Relaxed structures from a DFT study of interstitial H near the interface of nitrided SiO2 on the polar faces of 4H-SiC

They can include metastable forms and reference structures, such as a clean host or a free molecule. Learned potentials proposed many of the starting structures, and made any amorphous part.

A periodic cell (C83H4N13O62Si122, charge -1), relaxed in r2SCAN:
284
Lattice="11.0972 0 0 -0.4268 11.089 0 -0.4669 -0.38 26.8402" pbc="T T T"
C 7.987 0.697 0.552
C 0.168 7.972 0.646
C 2.034 2.041 0.722
C 3.328 7.288 0.67
C 10.127 2.933 0.806
C 1.222 4.998 0.819
C 6.35 6.513 0.765
N 5.011 1.372 0.931
N 8.366 8.786 0.894
N 5.409 9.566 0.875
N 10.545 10.976 0.903
N 7.102 3.604 0.977
N 4.203 4.274 0.978
N 9.268 5.823 1.014
N 2.455 10.233 0.956
Si 9.733 1.134 1.315
Si 5.038 7.851 1.283
Si 10.04 9.291 1.286
Si 7.101 10.002 1.263
Si 1.594 0.302 1.366
Si 6.682 1.903 1.357
Si 3.767 2.589 1.366
Si 0.767 3.312 1.426
Si 8.789 4.152 1.436
Si 5.841 4.769 1.436
Si 2.918 5.533 1.43
Si 8.068 7.06 1.404
Si 1.975 8.464 1.377
Si 4.126 10.747 1.367
Si -0.059 6.275 1.49
H 1.563 6.821 2.018
C 9.684 1.132 3.222
C 4.989 7.774 3.206
C 10.13 9.237 3.213
C 7.131 10.029 3.195
C 1.576 0.385 3.26
C 6.714 1.856 3.251
C 3.717 2.583 3.267
C 0.747 3.335 3.298
C 8.832 4.081 3.307
C 5.866 4.827 3.308
C 2.91 5.534 3.313
C 7.976 7.058 3.284
C 2.01 8.558 3.285
C 4.153 10.737 3.261
C -0.161 6.274 3.353
Si 1.591 6.793 3.813
Si 8.842 10.482 3.845
Si 6.28 0.142 3.88
Si 3.29 0.866 3.893
Si 0.303 1.608 3.885
Si 8.408 2.352 3.89
Si 5.428 3.09 3.899
Si 2.461 3.824 3.916
Si 10.541 4.56 3.928
Si 7.563 5.327 3.92
Si 4.588 6.056 3.907
Si 9.685 7.534 3.909
Si 6.696 8.294 3.858
Si 3.714 9.019 3.878
Si 0.726 9.751 3.887
C 6.278 0.139 5.789
C 3.292 0.871 5.795
C 0.301 1.607 5.784
C 8.413 2.35 5.79
C 5.434 3.093 5.795
C 2.448 3.83 5.806
C 10.551 4.564 5.813
C 7.561 5.324 5.809
C 4.585 6.064 5.801
C 1.591 6.79 5.778
C 9.688 7.541 5.802
C 6.697 8.282 5.775
C 3.719 9.005 5.789
C 0.723 9.74 5.788
C 8.837 10.48 5.76
Si 1.582 0.369 6.4
Si 9.691 1.11 6.392
Si 6.709 1.86 6.415
Si 3.728 2.6 6.41
Si 0.738 3.334 6.409
Si 8.837 4.084 6.407
Si 5.854 4.825 6.419
Si 2.869 5.571 6.401
Si -0.114 6.307 6.395
Si 7.982 7.051 6.416
Si 4.997 7.784 6.418
Si 2.007 8.502 6.407
Si 10.118 9.258 6.413
Si 7.13 9.998 6.403
Si 4.143 10.728 6.414
C 1.586 0.367 8.287
C 9.691 1.105 8.279
C 6.708 1.863 8.312
C 3.735 2.604 8.296
C 0.738 3.337 8.298
C 8.829 4.089 8.286
C 5.85 4.822 8.315
C 2.879 5.563 8.295
C -0.131 6.31 8.288
C 7.982 7.046 8.317
C 4.995 7.778 8.318
C 2.007 8.512 8.322
C 10.119 9.262 8.314
C 7.128 9.995 8.306
C 4.142 10.729 8.318
Si -0.115 -0.104 8.935
Si 7.988 0.63 8.934
Si 4.999 1.368 8.94
Si 2.036 2.081 8.89
Si 10.095 2.839 8.869
Si 7.133 3.594 8.936
Si 4.144 4.33 8.945
Si 1.166 5.098 8.888
Si 9.272 5.807 8.929
Si 6.274 6.547 8.945
Si 0.295 8.022 8.948
Si 8.413 8.773 8.941
Si 5.422 9.496 8.947
Si 3.288 7.28 8.953
Si 2.431 10.234 8.952
C 10.088 2.838 10.723
C -0.108 -0.094 10.847
C 7.989 0.635 10.838
C 4.994 1.368 10.842
C 2.046 2.071 10.757
C 7.139 3.599 10.837
C 1.166 5.109 10.757
C 9.273 5.803 10.84
C 6.276 6.547 10.847
C 8.415 8.781 10.841
C 4.148 4.33 10.862
C 3.28 7.273 10.869
C 0.281 8.02 10.866
C 5.415 9.487 10.854
C 2.425 10.231 10.872
Si 0.734 3.337 11.157
Si 9.71 1.146 11.441
Si 6.701 1.875 11.445
Si 8.866 4.067 11.441
Si 7.991 7.049 11.441
Si 1.591 0.397 11.504
Si 3.706 2.603 11.466
Si 5.866 4.824 11.482
Si 2.846 5.543 11.492
Si -0.119 6.279 11.49
Si 4.987 7.754 11.496
Si 1.986 8.498 11.491
Si 10.119 9.283 11.479
Si 7.121 10.001 11.459
Si 4.141 10.728 11.466
C 0.735 3.331 12.884
C 9.726 1.174 13.345
C 6.685 1.886 13.319
C 7.999 7.061 13.31
C 3.689 2.614 13.381
C 8.902 4.053 13.367
C 5.904 4.834 13.402
C 2.825 5.506 13.437
C 4.969 7.726 13.424
C 1.968 8.489 13.382
C 10.113 9.316 13.394
C 7.111 10.012 13.351
C 4.137 10.715 13.362
C 1.593 0.42 13.503
C -0.127 6.256 13.452
Si 0.359 1.842 13.908
Si 8.407 2.362 13.934
Si 2.214 3.739 13.898
Si -0.373 4.386 13.909
Si 7.663 5.334 13.932
Si 3.684 8.986 13.938
Si 6.256 0.162 13.953
Si 3.334 0.891 14.015
Si 5.423 3.13 13.996
Si 9.678 7.586 13.963
Si 6.7 8.266 13.979
Si 8.806 10.557 13.953
Si 4.552 5.967 14.061
Si 1.568 6.736 14.09
Si 0.718 9.748 14.078
C 0.736 3.304 15.206
H 6.712 8.259 15.461
O 3.639 0.972 15.644
O 8.389 2.195 15.577
O 7.951 5.457 15.55
O 3.488 8.948 15.565
O 8.556 10.742 15.592
N 6.301 0.412 15.701
O 4.55 5.685 15.706
N 9.506 7.782 15.678
N 5.377 3.107 15.761
N 0.735 9.437 15.831
N 1.632 6.803 15.874
Si 7.923 0.757 16.202
Si 5.059 1.468 16.302
H 0.72 3.279 16.296
Si 2.133 8.446 16.303
Si 8.986 6.328 16.439
Si 5.012 4.499 16.738
O 10.356 5.452 16.716
Si -0.624 8.783 16.708
Si 0.611 6.265 17.188
O 6.124 5.176 17.718
O 0.028 7.693 17.735
O 7.916 0.87 17.782
O 3.916 3.936 17.839
O 8.222 6.784 17.76
O 2.588 8.437 17.832
O 9.751 9.693 17.837
O 4.908 1.522 17.921
Si 6.875 6.353 18.529
O 1.161 5.663 18.614
O 5.955 7.678 18.698
O 0.285 0.65 18.818
Si 3.997 2.595 18.762
O 2.513 1.995 18.969
Si 10.009 10.477 19.223
Si 7.62 0.392 19.288
O 6.031 10.342 19.335
Si 2.466 8.86 19.372
O 2.08 10.431 19.393
Si 1.719 0.747 19.575
O 9.006 -0.227 19.8
Si 5.537 8.838 19.753
O 7.435 5.803 19.933
Si 0.681 6.377 20.034
O 3.946 8.777 20.003
O 7.407 1.746 20.139
O 10.138 6.218 20.115
O 1.429 7.84 20.1
O 4.622 2.813 20.225
O -0.377 9.815 20.559
Si 8.802 5.525 20.759
O 8.927 3.896 20.877
O 1.398 0.88 21.17
O 6.226 8.442 21.15
Si 7.913 2.714 21.351
O 1.188 5.648 21.391
Si 5.124 2.624 21.75
Si 0.202 10.681 21.833
O 6.543 3.397 21.903
O 5.451 1.083 22.153
O 8.56 6.16 22.212
O 7.594 10.415 22.158
O 8.639 1.829 22.499
Si 6.597 9.202 22.514
O 10.514 0.043 22.773
O 3.976 3.12 22.752
O 1.265 9.916 22.785
Si 8.958 0.322 23.01
Si 1.281 5.784 23
O 5.299 9.817 23.243
O 2.322 6.938 23.43
Si 5.279 0.248 23.535
O 1.831 4.377 23.546
Si 7.718 6.604 23.499
O 7.318 8.158 23.465
O 6.395 5.687 23.661
O -0.12 6.113 23.718
O 3.712 0.25 23.841
Si 3.178 3.661 24.046
Si 2.04 10.37 24.148
O 8.606 -0.002 24.57
O 4.593 7.314 24.625
O 6.138 0.868 24.778
O 4.199 4.676 24.776
Si 5.292 5.861 24.825
O 8.624 6.523 24.807
Si 3.001 7.534 24.767
O 2.605 9.076 24.899
O 1.502 0.133 25.11
O 2.64 2.529 25.064
Si 10.117 6.047 25.098
O -0.056 2.153 25.214
O 8.274 2.355 25.345
O 9.97 4.46 25.442
Si 7.598 0.859 25.529
Si 1.42 1.647 25.695
Si 9.733 2.908 25.833
O 2.559 6.711 26.093
O -0.3 7.18 26.074
O 6.115 5.884 26.202
H 0.795 4.594 26.571

A periodic cell (C83H4N13O62Si122, charge +1), relaxed in r2SCAN:
284
Lattice="11.0972 0 0 -0.4268 11.089 0 -0.4669 -0.38 26.8402" pbc="T T T"
C 8.013 0.689 0.546
C 3.319 7.292 0.498
Si 5.124 7.879 0.571
C 2.047 2.059 0.703
C 0.251 7.936 0.654
C 10.152 2.929 0.801
C 1.251 5.057 0.841
C 6.376 6.523 0.833
N 5.452 9.564 0.764
N 5.031 1.364 0.915
N 4.224 4.27 0.945
N 8.412 8.78 0.867
N 2.481 10.253 0.914
N 10.572 10.967 0.885
N 7.124 3.599 0.957
N 9.285 5.821 1.004
Si 9.756 1.129 1.312
Si 2.041 8.553 1.282
Si 10.09 9.286 1.28
Si 7.159 10.006 1.254
Si 4.152 10.755 1.348
Si 1.6 0.327 1.351
Si 6.709 1.888 1.35
Si 3.779 2.576 1.353
Si 0.79 3.331 1.421
Si 8.809 4.127 1.437
Si 5.862 4.748 1.408
Si 2.99 5.513 1.377
Si 8.108 7.082 1.389
Si -0.117 6.246 1.458
H 4.886 7.676 2.383
C 1.606 0.372 3.236
C 9.708 1.126 3.209
C 6.735 1.852 3.235
C 3.739 2.589 3.244
C 2.032 8.488 3.193
C 10.151 9.23 3.192
C 7.143 10.016 3.172
C 4.173 10.717 3.233
C 0.77 3.331 3.282
C 8.854 4.084 3.296
C 5.879 4.84 3.279
C 2.92 5.573 3.259
C -0.089 6.283 3.304
C 7.995 7.052 3.261
C 4.997 7.775 3.459
Si 8.863 10.481 3.84
Si 6.299 0.136 3.88
Si 3.313 0.867 3.883
Si 0.326 1.599 3.882
Si 8.432 2.347 3.891
Si 5.452 3.086 3.891
Si 2.477 3.829 3.898
Si 10.573 4.557 3.921
Si 7.58 5.324 3.922
Si 1.621 6.784 3.898
Si 9.717 7.531 3.897
Si 6.742 8.298 3.901
Si 3.704 9.027 3.927
Si 0.748 9.73 3.857
Si 4.595 6.026 3.973
C 8.854 10.473 5.744
C 6.295 0.13 5.778
C 3.313 0.87 5.775
C 0.321 1.601 5.769
C 8.432 2.345 5.778
C 5.455 3.09 5.778
C 2.467 3.833 5.782
C 10.568 4.564 5.795
C 7.574 5.32 5.799
C 4.595 6.039 5.833
C 1.613 6.787 5.789
C 9.707 7.529 5.781
C 6.723 8.279 5.792
C 3.716 9.013 5.81
C 0.747 9.727 5.757
Si 1.602 0.364 6.393
Si 9.71 1.104 6.392
Si 6.727 1.854 6.416
Si 3.747 2.598 6.406
Si 0.755 3.33 6.404
Si 8.853 4.079 6.407
Si 5.875 4.811 6.441
Si 2.888 5.553 6.432
Si -0.107 6.298 6.408
Si 8.002 7.042 6.429
Si 5.01 7.779 6.434
Si 2.018 8.509 6.437
Si 10.136 9.251 6.406
Si 7.15 9.996 6.417
Si 4.158 10.733 6.43
C 1.601 0.359 8.272
C 9.706 1.099 8.269
C 6.722 1.858 8.303
C 3.749 2.6 8.283
C 0.753 3.332 8.283
C 8.844 4.084 8.277
C 5.867 4.813 8.319
C 2.888 5.556 8.302
C -0.117 6.304 8.283
C 7.999 7.038 8.315
C 5.007 7.774 8.318
C 2.016 8.506 8.327
C 10.135 9.255 8.299
C 7.143 9.993 8.304
C 4.156 10.728 8.317
Si -0.101 -0.111 8.934
Si 8.003 0.626 8.939
Si 5.013 1.365 8.946
Si 2.05 2.074 8.887
Si 10.11 2.832 8.868
Si 7.15 3.586 8.944
Si 1.175 5.089 8.897
Si 9.284 5.799 8.937
Si 8.428 8.768 8.944
Si 4.158 4.321 8.954
Si 6.288 6.542 8.953
Si 3.3 7.275 8.966
Si 0.304 8.016 8.957
Si 5.436 9.493 8.955
Si 2.444 10.232 8.96
C 2.056 2.064 10.748
C 10.099 2.831 10.717
C -0.097 -0.101 10.839
C 8.001 0.63 10.834
C 5.005 1.364 10.838
C 7.152 3.592 10.835
C 1.174 5.102 10.755
C 9.283 5.796 10.837
C 6.286 6.541 10.844
C 8.427 8.775 10.835
C 4.157 4.323 10.858
C 3.29 7.267 10.868
C 0.29 8.013 10.863
C 5.426 9.482 10.852
C 2.435 10.226 10.869
Si 0.744 3.329 11.16
Si 9.722 1.14 11.444
Si 8.878 4.059 11.447
Si 8.001 7.044 11.443
Si 1.601 0.391 11.509
Si 6.713 1.869 11.45
Si 3.715 2.596 11.47
Si 5.876 4.817 11.484
Si 2.854 5.536 11.496
Si -0.111 6.272 11.497
Si 4.997 7.749 11.502
Si 1.994 8.493 11.496
Si 10.129 9.277 11.483
Si 7.132 9.996 11.463
Si 4.151 10.723 11.472
C 0.743 3.324 12.884
C 9.735 1.167 13.342
C 6.694 1.88 13.318
C 8.005 7.054 13.306
C 7.12 10.005 13.349
C 3.697 2.606 13.378
C 8.91 4.048 13.367
C 5.91 4.827 13.395
C 2.832 5.5 13.432
C -0.121 6.249 13.449
C 4.976 7.721 13.423
C 1.974 8.483 13.381
C 10.12 9.308 13.392
C 4.145 10.708 13.362
C 1.601 0.412 13.502
Si 0.368 1.835 13.91
Si 8.416 2.355 13.937
Si 2.222 3.732 13.899
Si -0.365 4.379 13.913
Si 7.664 5.327 13.929
Si 3.69 8.98 13.944
Si 6.264 0.156 13.955
Si 3.342 0.884 14.018
Si 5.431 3.124 13.996
Si 9.681 7.579 13.965
Si 6.707 8.26 13.98
Si 8.814 10.55 13.955
Si 4.558 5.96 14.059
Si 1.573 6.729 14.087
Si 0.723 9.74 14.083
C 0.746 3.297 15.206
O 7.929 5.455 15.548
H 6.718 8.254 15.461
O 3.648 0.966 15.644
O 8.399 2.186 15.578
O 3.485 8.938 15.568
O 8.566 10.734 15.592
N 6.311 0.405 15.7
O 4.553 5.679 15.7
N 9.494 7.776 15.676
N 5.384 3.101 15.757
N 0.731 9.424 15.834
N 1.63 6.791 15.866
Si 7.933 0.748 16.204
Si 5.069 1.462 16.302
H 0.732 3.272 16.295
Si 2.13 8.432 16.306
Si 8.971 6.319 16.435
Si 5.009 4.493 16.733
O 10.344 5.438 16.68
Si -0.633 8.771 16.71
Si 0.596 6.246 17.163
O 6.112 5.168 17.725
O 0.02 7.672 17.73
O 7.918 0.856 17.785
O 3.905 3.927 17.825
O 8.223 6.757 17.771
O 2.58 8.407 17.837
O 9.733 9.668 17.846
O 4.923 1.52 17.921
Si 6.864 6.346 18.529
O 1.117 5.625 18.593
Si 3.991 2.587 18.744
O 5.955 7.68 18.694
O 0.275 0.631 18.807
O 2.516 1.966 18.944
Si 9.995 10.465 19.222
Si 7.614 0.386 19.289
Si 2.452 8.828 19.376
O 6.021 10.339 19.358
O 2.056 10.396 19.402
Si 1.713 0.728 19.552
O 8.999 -0.227 19.817
Si 5.522 8.83 19.75
O 7.402 5.801 19.95
Si 0.64 6.348 19.999
O 3.933 8.759 20.01
O 7.397 1.745 20.142
O 10.095 6.241 20.132
O 1.423 7.79 20.107
O 4.599 2.821 20.219
O -0.387 9.807 20.565
Si 8.768 5.532 20.77
O 8.919 3.907 20.912
O 1.392 0.888 21.15
O 6.203 8.423 21.158
Si 7.905 2.712 21.35
O 1.116 5.544 21.34
Si 5.119 2.641 21.73
Si 0.2 10.694 21.813
O 6.537 3.409 21.903
O 5.434 1.104 22.157
O 8.501 6.167 22.236
O 7.603 10.362 22.187
O 8.608 1.809 22.506
Si 6.558 9.187 22.516
O 10.521 0.052 22.774
O 3.991 3.169 22.755
O 1.275 9.954 22.781
Si 1.164 5.771 22.926
Si 8.96 0.305 22.998
O 5.269 9.833 23.241
O 1.938 7.136 23.299
Si 5.272 0.268 23.53
Si 7.714 6.614 23.543
O 7.189 8.123 23.524
O 1.937 4.537 23.599
O -0.246 5.952 23.678
O 6.459 5.617 23.844
O 3.713 0.295 23.879
Si 3.204 3.676 24.054
O 4.338 7.183 24.122
Si 2.041 10.408 24.133
O 8.626 -0.01 24.574
Si 2.813 7.552 24.561
Si 5.142 5.91 24.673
O 6.141 0.86 24.787
O 4.272 4.592 24.89
O 8.618 6.58 24.865
O 2.618 9.1 24.887
O 2.613 2.552 25.043
O 1.499 0.134 25.128
Si 10.093 6.015 25.101
O -0.059 2.167 25.198
O 8.262 2.348 25.358
Si 7.606 0.844 25.509
O 9.918 4.455 25.51
Si 1.413 1.656 25.673
Si 9.723 2.888 25.828
O 2.505 6.687 25.927
O -0.254 7.109 26.084
O 5.543 6.603 26.188
H 0.806 4.675 26.59

A periodic cell (C83H4N13O62Si122, charge -1), relaxed in r2SCAN:
284
Lattice="11.0972 0 0 -0.4268 11.089 0 -0.4669 -0.38 26.8402" pbc="T T T"
Si 5.02 7.887 0.352
C 7.998 0.725 0.553
C 6.37 6.51 0.617
C 2.032 2.072 0.715
C 0.201 7.97 0.67
N 5.417 9.58 0.704
C 10.139 2.965 0.795
N 5.012 1.392 0.924
C 1.211 5.079 0.888
N 8.382 8.805 0.876
N 2.456 10.272 0.936
N 10.55 10.989 0.906
N 7.093 3.631 0.982
N 4.194 4.307 0.954
N 9.243 5.838 1.003
C 3.411 7.375 1.011
Si 7.104 10.009 1.242
Si 9.739 1.157 1.315
Si 2.013 8.562 1.319
Si 10.056 9.306 1.312
Si 4.141 10.758 1.343
Si 1.584 0.34 1.372
Si 6.683 1.925 1.36
Si 3.763 2.611 1.361
Si 0.773 3.358 1.436
Si 8.778 4.156 1.434
Si 5.829 4.811 1.431
Si 2.95 5.57 1.39
Si 8.039 7.098 1.389
Si -0.158 6.268 1.461
H 3.901 7.564 2.004
C 9.687 1.151 3.219
C 6.713 1.872 3.249
C 1.98 8.526 3.24
C 10.119 9.259 3.221
C 7.115 10.038 3.171
C 4.157 10.733 3.234
C 1.582 0.392 3.258
C 3.718 2.608 3.258
C 0.75 3.346 3.302
C 8.835 4.104 3.303
C 5.856 4.854 3.3
C 2.892 5.576 3.294
C -0.12 6.308 3.318
C 7.973 7.073 3.268
C 5.011 7.789 3.414
Si 8.825 10.5 3.839
Si 6.278 0.148 3.874
Si 3.3 0.877 3.88
Si 0.305 1.62 3.889
Si 8.41 2.371 3.89
Si 5.431 3.113 3.894
Si 2.462 3.856 3.911
Si 10.552 4.58 3.92
Si 7.554 5.35 3.917
Si 4.594 6.105 3.939
Si 1.601 6.804 3.902
Si 9.683 7.551 3.9
Si 6.668 8.298 3.874
Si 3.739 8.999 3.892
Si 0.723 9.749 3.882
C 6.278 0.145 5.785
C 3.296 0.886 5.784
C 0.302 1.62 5.784
C 8.415 2.365 5.788
C 5.437 3.104 5.79
C 2.448 3.844 5.803
C 10.552 4.583 5.805
C 7.558 5.341 5.807
C 4.578 6.049 5.835
C 1.594 6.804 5.805
C 9.692 7.549 5.795
C 6.729 8.303 5.805
C 3.697 9.034 5.811
C 0.723 9.752 5.784
C 8.834 10.497 5.754
Si 1.585 0.382 6.395
Si 9.691 1.123 6.391
Si 6.708 1.869 6.412
Si 3.731 2.613 6.405
Si 0.739 3.348 6.406
Si 8.834 4.101 6.404
Si 5.853 4.833 6.431
Si 2.88 5.571 6.424
Si -0.121 6.319 6.407
Si 7.985 7.068 6.427
Si 5.002 7.796 6.397
Si 2.008 8.53 6.428
Si 10.115 9.272 6.406
Si 7.135 10.008 6.415
Si 4.141 10.741 6.42
C 1.588 0.378 8.283
C 9.692 1.116 8.278
C 6.71 1.874 8.312
C 3.737 2.614 8.293
C 0.738 3.348 8.295
C 8.831 4.1 8.285
C 5.855 4.829 8.325
C 2.875 5.572 8.309
C -0.132 6.32 8.293
C 7.987 7.052 8.326
C 4.996 7.789 8.313
C 2.003 8.522 8.334
C 10.118 9.272 8.309
C 7.13 10.012 8.316
C 4.144 10.744 8.324
Si -0.114 -0.094 8.932
Si 7.989 0.641 8.938
Si 5.001 1.379 8.943
Si 2.038 2.092 8.888
Si 10.096 2.849 8.868
Si 7.136 3.603 8.94
Si 4.147 4.338 8.949
Si 1.164 5.107 8.895
Si 9.271 5.815 8.936
Si 6.274 6.559 8.945
Si 8.413 8.784 8.942
Si 5.423 9.504 8.947
Si 3.293 7.291 8.955
Si 0.292 8.033 8.953
Si 2.433 10.247 8.955
C 10.088 2.846 10.724
C -0.107 -0.086 10.845
C 7.991 0.645 10.842
C 4.996 1.378 10.844
C 2.047 2.08 10.755
C 7.142 3.606 10.842
C 1.164 5.116 10.761
C 9.274 5.809 10.844
C 6.277 6.554 10.849
C 8.418 8.789 10.842
C 4.149 4.337 10.864
C 3.282 7.281 10.87
C 0.28 8.028 10.868
C 5.417 9.493 10.856
C 2.426 10.24 10.873
Si 0.734 3.344 11.159
Si 9.711 1.154 11.443
Si 8.868 4.074 11.446
Si 7.992 7.057 11.442
Si 1.592 0.405 11.503
Si 6.703 1.883 11.45
Si 3.707 2.61 11.467
Si 5.866 4.831 11.484
Si 2.846 5.551 11.491
Si -0.121 6.286 11.493
Si 4.988 7.76 11.498
Si 1.987 8.505 11.489
Si 10.121 9.292 11.48
Si 7.123 10.009 11.46
Si 4.143 10.736 11.466
C 0.734 3.336 12.887
C 9.728 1.18 13.348
C 6.686 1.891 13.324
C 8.001 7.067 13.31
C 3.689 2.618 13.382
C 8.902 4.06 13.374
C 5.903 4.838 13.407
C 2.825 5.511 13.432
C 4.971 7.727 13.428
C 1.972 8.494 13.378
C 10.118 9.323 13.395
C 7.115 10.016 13.352
C 4.14 10.719 13.361
C 1.594 0.425 13.502
C -0.128 6.262 13.451
Si 0.36 1.847 13.91
Si 8.408 2.367 13.94
Si 2.214 3.745 13.899
Si -0.373 4.393 13.912
Si 7.66 5.342 13.933
Si 3.688 8.989 13.936
Si 6.26 0.165 13.953
Si 3.335 0.893 14.012
Si 5.423 3.132 14
Si 9.679 7.595 13.963
Si 6.701 8.271 13.98
Si 8.809 10.562 13.956
Si 4.548 5.966 14.067
Si 1.568 6.74 14.081
Si 0.725 9.752 14.077
C 0.738 3.312 15.209
H 6.715 8.265 15.462
O 3.637 0.965 15.64
O 8.388 2.197 15.583
O 7.934 5.477 15.551
O 3.498 8.941 15.563
O 8.56 10.745 15.596
N 6.306 0.407 15.701
O 4.525 5.663 15.71
N 9.505 7.801 15.677
N 5.372 3.098 15.767
N 0.754 9.434 15.828
N 1.629 6.797 15.861
Si 7.926 0.758 16.208
Si 5.057 1.454 16.299
H 0.724 3.287 16.298
Si 2.145 8.433 16.301
Si 8.97 6.351 16.437
Si 5.002 4.484 16.747
O 10.333 5.461 16.699
Si -0.606 8.791 16.704
Si 0.6 6.258 17.165
O 6.117 5.186 17.704
O 0.031 7.687 17.724
O 7.92 0.869 17.791
O 8.197 6.815 17.752
O 2.617 8.39 17.827
O 9.81 9.72 17.837
O 4.905 1.482 17.914
O 3.942 3.904 17.878
Si 6.852 6.366 18.518
O 1.142 5.642 18.582
O 5.917 7.675 18.716
Si 4.011 2.545 18.779
O 0.247 0.686 18.918
O 2.517 1.97 18.991
Si 7.61 0.35 19.282
O 5.989 10.337 19.307
O 2.035 10.398 19.326
Si 10.011 10.462 19.254
Si 2.453 8.835 19.358
Si 1.72 0.725 19.603
Si 5.51 8.844 19.766
O 8.542 10.756 19.782
O 7.41 5.812 19.918
Si 0.661 6.357 20.002
O 3.921 8.783 20.031
O 10.112 6.199 20.093
O 1.402 7.825 20.074
O 7.408 1.673 20.178
O 4.664 2.686 20.24
O -0.379 9.798 20.593
Si 8.78 5.484 20.715
O 8.877 3.855 20.781
O 1.483 0.805 21.216
O 6.244 8.498 21.158
O 1.181 5.615 21.331
Si 7.92 2.676 21.353
Si 5.122 2.47 21.776
Si 0.236 10.634 21.871
O 6.531 3.266 21.974
O 5.382 0.917 22.207
O 8.509 6.007 22.203
O 7.584 10.54 22.151
O 8.74 1.883 22.505
Si 6.714 9.238 22.501
O 3.954 2.967 22.744
O 10.55 0.034 22.797
O 1.259 9.836 22.839
Si 1.367 5.776 22.935
Si 9.006 0.371 23.026
O 2.566 6.881 23.203
O 7.641 8.243 23.33
O 1.842 4.306 23.389
O 5.449 9.704 23.39
Si 7.761 6.648 23.457
Si 5.304 0.112 23.622
O 6.233 6.066 23.599
O -0.044 6.203 23.639
O 3.774 -0.053 24.038
Si 3.15 3.607 23.982
Si 1.997 10.187 24.254
O 8.641 0.043 24.582
O 4.245 4.614 24.645
O 8.659 6.409 24.743
O 6.157 0.867 24.794
Si 2.65 7.219 24.81
Si 5.288 5.794 24.865
O 2.624 2.497 25.031
Si 10.215 6.067 25.041
O 2.338 8.799 25.006
O 1.508 0.075 25.155
O -0.065 2.103 25.204
O 8.286 2.403 25.344
O 10.098 4.473 25.419
O 4.367 7.159 25.364
Si 7.62 0.897 25.533
O 1.906 6.096 25.561
Si 1.417 1.614 25.682
Si 9.766 2.935 25.814
O 6.281 5.643 26.119
O -0.449 7.254 26.098
H 0.807 4.726 26.642
